Relaxed structures: amorphous Ba0.5Ti0.5O0.91N0.39 on 4H-SiC

The learned potential PET-MAD made the insulator by melting and quenching. DFT then relaxed each cell, the stacks only partly.

A periodic stack with two interfaces, and hydrogen caps where the channel is cut (Ba21C120H24N20O45Si120Ti21), relaxed in r2SCAN:
371
Lattice="9.2284 5.328 0 -9.2284 5.328 0 0 0 49.0355" pbc="T T T"
Si -1.492 2.673 0.042
Si -3.105 5.337 0.048
Si -1.503 7.958 0.042
Si 1.521 7.981 0.033
Si 0.032 5.297 0.055
Si 6.153 5.308 0.399
C -6.099 7.116 0.544
C -3.077 1.783 0.573
C 0.03 1.79 0.624
C -4.63 4.446 0.614
C 1.584 4.44 0.607
C -3.05 7.104 0.643
C 3.082 7.138 0.627
C 1.507 9.78 0.589
C -1.546 4.444 0.657
C 4.614 4.429 0.67
C 0.016 7.084 0.667
C -1.53 9.746 0.651
Si -3.083 1.785 2.533
Si 0.015 1.78 2.497
Si -7.693 4.447 2.486
Si -4.626 4.44 2.493
Si -1.535 4.442 2.527
Si 1.547 4.439 2.492
Si -6.138 7.103 2.463
Si -3.076 7.099 2.517
Si 0.005 7.095 2.533
Si 3.074 7.116 2.497
Si 4.605 4.429 2.556
Si -1.53 9.759 2.558
C -1.538 0.888 3.142
C 1.538 0.888 3.142
C -6.152 3.552 3.142
C -3.076 3.552 3.142
C 0 3.552 3.142
C 3.076 3.552 3.142
C 6.152 3.552 3.142
C -4.614 6.216 3.142
C -1.538 6.216 3.142
C 1.538 6.216 3.142
C 4.614 6.216 3.142
C 0 8.88 3.142
Si -1.538 0.888 5.036
Si 1.538 0.888 5.036
Si -6.152 3.552 5.036
Si -3.076 3.552 5.036
Si 0 3.552 5.036
Si 3.076 3.552 5.036
Si 6.152 3.552 5.036
Si -4.614 6.216 5.036
Si -1.538 6.216 5.036
Si 1.538 6.216 5.036
Si 4.614 6.216 5.036
Si 0 8.88 5.036
C -3.076 1.776 5.666
C 0 1.776 5.666
C 3.076 1.776 5.666
C -7.69 4.44 5.666
C -4.614 4.44 5.666
C -1.538 4.44 5.666
C 1.538 4.44 5.666
C 4.614 4.44 5.666
C 7.69 4.44 5.666
C -3.076 7.104 5.666
C 0 7.104 5.666
C 3.076 7.104 5.666
Si -3.076 1.776 7.554
Si 0 1.776 7.554
Si 3.076 1.776 7.554
Si -7.69 4.44 7.554
Si -4.614 4.44 7.554
Si -1.538 4.44 7.554
Si 1.538 4.44 7.554
Si 4.614 4.44 7.554
Si 7.69 4.44 7.554
Si -3.076 7.104 7.554
Si 0 7.104 7.554
Si 3.076 7.104 7.554
C 0 0 8.178
C -4.614 2.664 8.178
C -1.538 2.664 8.178
C 1.538 2.664 8.178
C 4.614 2.664 8.178
C -6.152 5.328 8.178
C -3.076 5.328 8.178
C 0 5.328 8.178
C 3.076 5.328 8.178
C 6.152 5.328 8.178
C -1.538 7.992 8.178
C 1.538 7.992 8.178
Si 0 0 10.071
Si -4.614 2.664 10.071
Si -1.538 2.664 10.071
Si 1.538 2.664 10.071
Si 4.614 2.664 10.071
Si -6.152 5.328 10.071
Si -3.076 5.328 10.071
Si 0 5.328 10.071
Si 3.076 5.328 10.071
Si 6.152 5.328 10.071
Si -1.538 7.992 10.071
Si 1.538 7.992 10.071
C -3.076 1.776 10.702
C 0 1.776 10.702
C 3.076 1.776 10.702
C -7.69 4.44 10.702
C -4.614 4.44 10.702
C -1.538 4.44 10.702
C 1.538 4.44 10.702
C 4.614 4.44 10.702
C 7.69 4.44 10.702
C -3.076 7.104 10.702
C 0 7.104 10.702
C 3.076 7.104 10.702
H -3.076 1.776 11.772
H 0 1.776 11.772
H 3.076 1.776 11.772
H -7.69 4.44 11.772
H -4.614 4.44 11.772
H -1.538 4.44 11.772
H 1.538 4.44 11.772
H 4.614 4.44 11.772
H 7.69 4.44 11.772
H -3.076 7.104 11.772
H 0 7.104 11.772
H 3.076 7.104 11.772
H -3.076 1.776 15.632
H 0 1.776 15.632
H 3.076 1.776 15.632
H -7.69 4.44 15.632
H -4.614 4.44 15.632
H -1.538 4.44 15.632
H 1.538 4.44 15.632
H 4.614 4.44 15.632
H 7.69 4.44 15.632
H -3.076 7.104 15.632
H 0 7.104 15.632
H 3.076 7.104 15.632
C -3.076 1.776 16.702
C 0 1.776 16.702
C 3.076 1.776 16.702
C -7.69 4.44 16.702
C -4.614 4.44 16.702
C -1.538 4.44 16.702
C 1.538 4.44 16.702
C 4.614 4.44 16.702
C 7.69 4.44 16.702
C -3.076 7.104 16.702
C 0 7.104 16.702
C 3.076 7.104 16.702
Si 0 0 17.333
Si -4.614 2.664 17.333
Si -1.538 2.664 17.333
Si 1.538 2.664 17.333
Si 4.614 2.664 17.333
Si -6.152 5.328 17.333
Si -3.076 5.328 17.333
Si 0 5.328 17.333
Si 3.076 5.328 17.333
Si 6.152 5.328 17.333
Si -1.538 7.992 17.333
Si 1.538 7.992 17.333
C 0 0 19.227
C -4.614 2.664 19.227
C -1.538 2.664 19.227
C 1.538 2.664 19.227
C 4.614 2.664 19.227
C -6.152 5.328 19.227
C -3.076 5.328 19.227
C 0 5.328 19.227
C 3.076 5.328 19.227
C 6.152 5.328 19.227
C -1.538 7.992 19.227
C 1.538 7.992 19.227
Si -3.076 1.776 19.85
Si 0 1.776 19.85
Si 3.076 1.776 19.85
Si -7.69 4.44 19.85
Si -4.614 4.44 19.85
Si -1.538 4.44 19.85
Si 1.538 4.44 19.85
Si 4.614 4.44 19.85
Si 7.69 4.44 19.85
Si -3.076 7.104 19.85
Si 0 7.104 19.85
Si 3.076 7.104 19.85
C -3.076 1.776 21.738
C 0 1.776 21.738
C 3.076 1.776 21.738
C -7.69 4.44 21.738
C -4.614 4.44 21.738
C -1.538 4.44 21.738
C 1.538 4.44 21.738
C 4.614 4.44 21.738
C 7.69 4.44 21.738
C -3.076 7.104 21.738
C 0 7.104 21.738
C 3.076 7.104 21.738
Si -1.538 0.888 22.369
Si 1.538 0.888 22.369
Si -6.152 3.552 22.369
Si -3.076 3.552 22.369
Si 0 3.552 22.369
Si 3.076 3.552 22.369
Si 6.152 3.552 22.369
Si -4.614 6.216 22.369
Si -1.538 6.216 22.369
Si 1.538 6.216 22.369
Si 4.614 6.216 22.369
Si 0 8.88 22.369
C -1.538 0.888 24.262
C 1.538 0.888 24.262
C -6.152 3.552 24.262
C -3.076 3.552 24.262
C 0 3.552 24.262
C 3.076 3.552 24.262
C 6.152 3.552 24.262
C -4.614 6.216 24.262
C -1.538 6.216 24.262
C 1.538 6.216 24.262
C 4.614 6.216 24.262
C 0 8.88 24.262
Si -4.616 4.448 24.848
Si 3.062 7.097 24.835
Si 6.157 7.081 24.838
Si -0.002 1.772 24.924
Si 3.072 1.773 24.888
Si -1.529 4.447 24.882
Si 1.531 4.436 24.894
Si 4.616 4.433 24.886
Si -7.698 4.452 24.917
Si -3.073 7.111 24.898
Si 0 7.11 24.933
Si -1.539 9.758 24.946
C -1.542 4.449 26.735
C 4.6 4.436 26.748
C 6.135 7.04 26.731
C -0.031 1.776 26.838
C -4.614 4.431 26.785
C 1.52 4.44 26.779
C -7.685 4.469 26.794
C -6.151 7.098 26.753
C -3.091 7.111 26.78
C 0.021 7.11 26.844
C 3.049 7.093 26.75
Si 4.609 7.959 26.947
C -1.547 9.744 26.865
Si 3.065 5.306 27.347
Si -1.609 2.683 27.365
Si 1.541 2.661 27.369
Si 4.594 2.676 27.382
Si -3.058 5.336 27.36
Si 1.559 8.049 27.446
Si -0.016 5.311 27.473
Si 6.122 5.265 27.522
Si -6.145 5.354 27.477
Si -1.546 7.953 27.487
Si -0.01 10.64 27.548
O -1.988 2.695 28.913
O 1.663 2.686 29.007
O 4.46 2.8 29.025
O -3.075 5.355 28.987
O 3.067 5.378 28.988
O -1.613 7.697 29.122
O 1.834 8.192 29.05
N 5.938 5.166 29.218
N -0.158 5.276 29.188
N -6.013 5.438 29.189
N 0.065 10.543 29.254
Ti -1.591 5.934 30.009
Ti 2.98 1.971 30.103
Ti -7.597 4.655 30.053
Ti 4.396 4.678 30.065
Ba -4.033 3.176 30.211
Ba -0.355 2.42 30.63
Ba 1.64 6.503 31.049
Ba -1.479 9.292 31.165
O 4.326 6.181 31.314
O -7.337 6.322 31.265
N 3.405 3.369 31.371
O -2.181 4.504 31.351
O 1.459 9.041 31.624
O -0.94 6.673 31.763
O -2.4 1.748 32.281
N 0.386 4.076 32.661
Ti -1.153 5.062 32.738
Ti 5.379 6.246 32.826
Ti 2.24 3.645 32.928
O 6.033 4.631 33.095
Ba -6.176 5.137 33.344
N 2.884 5.133 33.877
O 4.309 7.675 33.953
O 2.275 2.299 34.147
Ba -0.234 1.451 34.235
O -1.829 4.763 34.452
Ti 2.794 6.682 34.814
O -4.373 6.294 34.934
Ba 4.772 3.512 35.002
O -7.948 4.687 35.178
O 1.068 7.119 35.425
O 6.742 6.592 35.48
Ti -3.045 5.396 35.738
Ti 5.218 7.637 35.664
Ba 0.272 4.67 36.281
N 3.891 6.485 36.279
Ti 0.555 8.762 36.295
N -3.906 3.915 36.546
O -1.334 9.367 36.653
N -1.964 6.388 36.935
Ba -6.407 5.891 37.005
N -0.126 1.625 37.118
Ti 7.617 5.967 37.063
O 4.976 3.04 37.586
Ti -2.455 8.05 37.617
N 1.381 8.908 37.871
O 6.514 6.13 38.509
O 1.383 4.538 38.552
Ba 3.776 5.341 38.611
Ba -3.686 3.23 39.098
O -2.019 8.081 39.333
Ba 0.766 2.367 39.578
N -6.241 5.433 39.59
Ba 0.018 6.493 39.717
Ti 2.105 9.159 39.693
O -2.094 5.021 40.03
O 3.244 7.668 40.035
Ba 7.659 5.02 40.632
Ba -3.942 6.708 40.61
O 0.69 8.995 40.941
O -1.395 2.444 41.016
Ti -1.871 4.111 41.588
O -2.699 8.635 42.085
O -3.621 4.2 42.18
N -0.572 5.257 42.404
Ba 3.694 7.519 42.712
Ba -0.267 8.004 43.245
Ti 5.753 3.872 43.669
N 4.864 5.444 43.779
Ti -0.177 4.727 44.124
O 0.862 3.301 44.167
Ba -4.114 5.168 44.5
O -4.223 7.739 44.648
N -6.403 3.769 44.751
O 1.024 6.134 44.819
O -1.784 3.791 44.938
N -2.086 9.242 45.001
N -1.531 6.37 45.38
Ba 2.938 4.094 45.549
Ba 1.058 0.944 45.606
Ba 6.202 6.385 46.018
Ti -2.713 7.855 46.007
Ti 0.053 6.76 46.343
Ti 2.959 8.78 46.508
Ti -1.673 4.495 46.623
N -4.66 2.792 47.189
O 1.625 2.637 47.34
O -6.295 5.201 47.339
O -1.555 2.797 47.447
N -0.06 5.237 47.36
O -3.105 5.344 47.426
O 8.907 5.409 47.391
O 3.395 5.461 47.446
O 1.423 7.898 47.391
O -4.174 8.204 47.364
O -1.345 7.923 47.454
Si -4.646 2.701 48.889
Si 1.581 2.67 48.938
Si -0.041 0.035 48.963
Si -6.17 5.331 48.98
Si 3.121 5.378 49.004
Si -4.523 8.015 48.953

A periodic stack with two interfaces, and hydrogen caps where the channel is cut (Ba21C120H24N20O45Si120Ti21), relaxed in r2SCAN:
371
Lattice="9.2284 5.328 0 -9.2284 5.328 0 0 0 49.4508" pbc="T T T"
Si 3.081 5.388 -0.001
Si -1.526 7.726 0.006
Si -2.826 5.439 0.092
Si -0.163 5.446 0.064
Si -4.616 2.689 0.271
Si 6.129 5.249 0.266
C 0.024 1.776 0.487
C -4.522 4.492 0.475
C 1.496 4.515 0.54
C -1.524 9.688 0.453
C -7.68 4.439 0.594
C -6.128 7.105 0.551
C 3.081 7.142 0.644
C 6.16 7.068 0.587
C -1.508 4.347 0.741
C 4.58 4.441 0.676
C -3.117 7.137 0.734
C 0.037 7.131 0.775
Si 0.021 1.78 2.434
Si -6.153 7.099 2.438
Si -7.691 4.45 2.463
Si 4.603 4.431 2.547
Si -4.601 4.462 2.495
Si 1.521 4.454 2.463
Si 3.067 7.11 2.539
Si -1.529 9.739 2.491
Si -1.524 4.422 2.564
Si -3.088 7.109 2.554
Si 0.006 7.11 2.574
Si 6.155 7.098 2.558
C -1.538 0.888 3.142
C 1.538 0.888 3.142
C -6.152 3.552 3.142
C -3.076 3.552 3.142
C 0 3.552 3.142
C 3.076 3.552 3.142
C 6.152 3.552 3.142
C -4.614 6.216 3.142
C -1.538 6.216 3.142
C 1.538 6.216 3.142
C 4.614 6.216 3.142
C 0 8.88 3.142
Si -1.538 0.888 5.036
Si 1.538 0.888 5.036
Si -6.152 3.552 5.036
Si -3.076 3.552 5.036
Si 0 3.552 5.036
Si 3.076 3.552 5.036
Si 6.152 3.552 5.036
Si -4.614 6.216 5.036
Si -1.538 6.216 5.036
Si 1.538 6.216 5.036
Si 4.614 6.216 5.036
Si 0 8.88 5.036
C -3.076 1.776 5.666
C 0 1.776 5.666
C 3.076 1.776 5.666
C -7.69 4.44 5.666
C -4.614 4.44 5.666
C -1.538 4.44 5.666
C 1.538 4.44 5.666
C 4.614 4.44 5.666
C 7.69 4.44 5.666
C -3.076 7.104 5.666
C 0 7.104 5.666
C 3.076 7.104 5.666
Si -3.076 1.776 7.554
Si 0 1.776 7.554
Si 3.076 1.776 7.554
Si -7.69 4.44 7.554
Si -4.614 4.44 7.554
Si -1.538 4.44 7.554
Si 1.538 4.44 7.554
Si 4.614 4.44 7.554
Si 7.69 4.44 7.554
Si -3.076 7.104 7.554
Si 0 7.104 7.554
Si 3.076 7.104 7.554
C 0 0 8.178
C -4.614 2.664 8.178
C -1.538 2.664 8.178
C 1.538 2.664 8.178
C 4.614 2.664 8.178
C -6.152 5.328 8.178
C -3.076 5.328 8.178
C 0 5.328 8.178
C 3.076 5.328 8.178
C 6.152 5.328 8.178
C -1.538 7.992 8.178
C 1.538 7.992 8.178
Si 0 0 10.071
Si -4.614 2.664 10.071
Si -1.538 2.664 10.071
Si 1.538 2.664 10.071
Si 4.614 2.664 10.071
Si -6.152 5.328 10.071
Si -3.076 5.328 10.071
Si 0 5.328 10.071
Si 3.076 5.328 10.071
Si 6.152 5.328 10.071
Si -1.538 7.992 10.071
Si 1.538 7.992 10.071
C -3.076 1.776 10.702
C 0 1.776 10.702
C 3.076 1.776 10.702
C -7.69 4.44 10.702
C -4.614 4.44 10.702
C -1.538 4.44 10.702
C 1.538 4.44 10.702
C 4.614 4.44 10.702
C 7.69 4.44 10.702
C -3.076 7.104 10.702
C 0 7.104 10.702
C 3.076 7.104 10.702
H -3.076 1.776 11.772
H 0 1.776 11.772
H 3.076 1.776 11.772
H -7.69 4.44 11.772
H -4.614 4.44 11.772
H -1.538 4.44 11.772
H 1.538 4.44 11.772
H 4.614 4.44 11.772
H 7.69 4.44 11.772
H -3.076 7.104 11.772
H 0 7.104 11.772
H 3.076 7.104 11.772
H -3.076 1.776 15.632
H 0 1.776 15.632
H 3.076 1.776 15.632
H -7.69 4.44 15.632
H -4.614 4.44 15.632
H -1.538 4.44 15.632
H 1.538 4.44 15.632
H 4.614 4.44 15.632
H 7.69 4.44 15.632
H -3.076 7.104 15.632
H 0 7.104 15.632
H 3.076 7.104 15.632
C -3.076 1.776 16.702
C 0 1.776 16.702
C 3.076 1.776 16.702
C -7.69 4.44 16.702
C -4.614 4.44 16.702
C -1.538 4.44 16.702
C 1.538 4.44 16.702
C 4.614 4.44 16.702
C 7.69 4.44 16.702
C -3.076 7.104 16.702
C 0 7.104 16.702
C 3.076 7.104 16.702
Si 0 0 17.333
Si -4.614 2.664 17.333
Si -1.538 2.664 17.333
Si 1.538 2.664 17.333
Si 4.614 2.664 17.333
Si -6.152 5.328 17.333
Si -3.076 5.328 17.333
Si 0 5.328 17.333
Si 3.076 5.328 17.333
Si 6.152 5.328 17.333
Si -1.538 7.992 17.333
Si 1.538 7.992 17.333
C 0 0 19.227
C -4.614 2.664 19.227
C -1.538 2.664 19.227
C 1.538 2.664 19.227
C 4.614 2.664 19.227
C -6.152 5.328 19.227
C -3.076 5.328 19.227
C 0 5.328 19.227
C 3.076 5.328 19.227
C 6.152 5.328 19.227
C -1.538 7.992 19.227
C 1.538 7.992 19.227
Si -3.076 1.776 19.85
Si 0 1.776 19.85
Si 3.076 1.776 19.85
Si -7.69 4.44 19.85
Si -4.614 4.44 19.85
Si -1.538 4.44 19.85
Si 1.538 4.44 19.85
Si 4.614 4.44 19.85
Si 7.69 4.44 19.85
Si -3.076 7.104 19.85
Si 0 7.104 19.85
Si 3.076 7.104 19.85
C -3.076 1.776 21.738
C 0 1.776 21.738
C 3.076 1.776 21.738
C -7.69 4.44 21.738
C -4.614 4.44 21.738
C -1.538 4.44 21.738
C 1.538 4.44 21.738
C 4.614 4.44 21.738
C 7.69 4.44 21.738
C -3.076 7.104 21.738
C 0 7.104 21.738
C 3.076 7.104 21.738
Si -1.538 0.888 22.369
Si 1.538 0.888 22.369
Si -6.152 3.552 22.369
Si -3.076 3.552 22.369
Si 0 3.552 22.369
Si 3.076 3.552 22.369
Si 6.152 3.552 22.369
Si -4.614 6.216 22.369
Si -1.538 6.216 22.369
Si 1.538 6.216 22.369
Si 4.614 6.216 22.369
Si 0 8.88 22.369
C -1.538 0.888 24.262
C 1.538 0.888 24.262
C -6.152 3.552 24.262
C -3.076 3.552 24.262
C 0 3.552 24.262
C 3.076 3.552 24.262
C 6.152 3.552 24.262
C -4.614 6.216 24.262
C -1.538 6.216 24.262
C 1.538 6.216 24.262
C 4.614 6.216 24.262
C 0 8.88 24.262
Si -7.701 4.461 24.84
Si -4.604 4.454 24.845
Si 3.077 7.097 24.797
Si -3.06 1.776 24.876
Si -1.53 4.433 24.89
Si 1.538 4.416 24.924
Si 4.61 4.42 24.929
Si 7.674 4.441 24.941
Si -3.081 7.112 24.904
Si -0.015 7.103 24.856
Si 0.001 1.778 24.956
Si -6.164 7.093 24.981
C -1.532 4.438 26.74
C -7.719 4.463 26.712
C -4.586 4.451 26.733
C 3.067 7.116 26.716
C -3.065 1.782 26.803
C 1.53 4.422 26.796
C 4.584 4.418 26.818
C 7.65 4.443 26.831
C -3.092 7.104 26.764
C -0.022 7.105 26.795
C -0.009 1.762 26.851
Si 1.507 8.03 26.948
Si -4.601 2.679 27.02
C -6.181 7.04 26.95
Si -3.031 5.34 27.373
Si -0.009 5.302 27.39
Si 3.049 5.318 27.419
Si -1.507 2.698 27.492
Si -6.154 5.174 27.499
Si 6.093 5.337 27.512
Si -4.622 7.958 27.485
Si -1.595 7.997 27.488
Si -0.035 10.632 27.494
Si 1.491 2.669 27.646
O -6.138 4.523 28.98
O -3.048 5.332 28.991
O -0.081 5.392 29.001
O 3.003 5.666 28.968
O -1.488 2.877 29.092
O 5.973 5.535 29.084
O -4.51 7.914 29.134
O -1.657 7.856 29.084
O 0.113 10.423 29.073
N 1.344 2.847 29.345
Ti 0.022 3.924 30.221
Ti -3.416 6.751 30.21
Ba 1.693 7.28 30.195
Ba -3.645 3.257 30.569
Ba 7.451 4.506 30.758
Ba -7.351 5.892 30.843
Ba 3.516 4.192 30.992
O 1.12 5.032 31.207
O -4.595 5.836 31.153
O 3.855 6.754 31.717
O -2.578 7.445 31.659
O -1.271 3.867 31.786
O 2.616 2.286 32.55
O 0.136 9.738 32.718
Ba -0.362 6.192 32.836
N -3.734 3.194 33.25
O 6.303 5.617 33.327
Ti 4.746 6.795 33.311
N -0.324 1.936 33.67
Ba -4.232 6.517 33.679
Ti -1.968 3.25 33.763
Ti 8.267 5.463 33.784
Ti 1.472 2.564 33.9
O 1.429 4.384 34.148
O -1.851 4.974 34.559
N 3.525 6.498 34.753
O 2.479 1.62 35.172
Ba 1.807 9.137 35.27
O -2.46 7.564 35.427
O -2.376 2.367 35.504
N 8.626 5.066 35.528
Ti 2.12 5.504 35.474
O 0.508 6.706 35.479
Ti -1.32 6.291 35.857
Ti -0.903 1.528 36.33
Ba 5.418 5.316 36.358
Ti 2.171 2.616 36.816
N 2.896 4.385 36.759
N 0.36 2.75 36.997
Ba -3.557 3.949 37.349
O -6.11 4.528 37.342
O -1.598 5.843 37.519
N -1.337 0.941 38.019
Ba -0.744 8.899 38.138
O 4.489 6.98 38.201
N 2.349 1.794 38.477
O 1.229 7.231 38.549
Ti 0.383 1.539 38.831
Ti -6.391 5.216 38.953
Ti 2.915 7.251 39.261
O -8.285 5.142 39.428
Ba 0.006 5.084 39.465
O -4.668 6.045 39.507
Ba 3.851 3.582 39.641
O -2.687 4.078 39.794
O 6.463 4.046 39.873
Ba 6.195 6.815 40.037
O -6.138 3.651 40.075
O -0.036 2.492 40.278
Ti -3.383 5.463 40.646
N 2.964 5.967 40.574
N -1.915 6.789 41.124
Ti -2.417 8.617 41.458
O 5.058 3.221 42.215
Ba 1.41 8.73 42.214
N -4.303 5.19 42.352
O -1.208 9.601 42.399
Ba -0.689 1.778 42.627
O -3.453 2.071 42.611
N -1.564 4.227 42.712
Ti -1.265 6.069 42.884
Ba 3.864 5.568 43.018
Ti -3.268 3.781 43.217
O 0.447 6.547 43.283
Ti -4.176 6.901 43.28
N -2.504 6.858 44.12
O -5.364 6.884 44.585
O -1.474 1.144 45.135
O -3.213 3.587 45.123
N 1.189 9.375 45.15
O 3.079 4.406 45.24
Ba -1.445 9.253 45.188
O -0.303 3.573 45.392
Ba 1.479 1.553 45.548
Ba 0.89 5.874 45.848
Ti -1.745 2.736 45.889
Ba -3.884 5.819 46.39
Ti 3.423 3.861 46.93
Ti 1.538 9.402 46.919
N 1.905 3.038 47.636
N -6.194 5.15 47.576
N 4.931 2.93 47.697
O 0.053 10.517 47.676
O -1.819 2.796 47.805
N 1.289 7.727 47.764
O 3.342 5.495 47.857
N -1.526 6.177 48.373
Si -6.165 5.328 49.247
Si 1.618 2.736 49.274
Si -9.187 5.307 49.303
Si -1.523 2.666 49.389
Si -4.574 8.01 49.352
Si 1.492 7.971 49.407
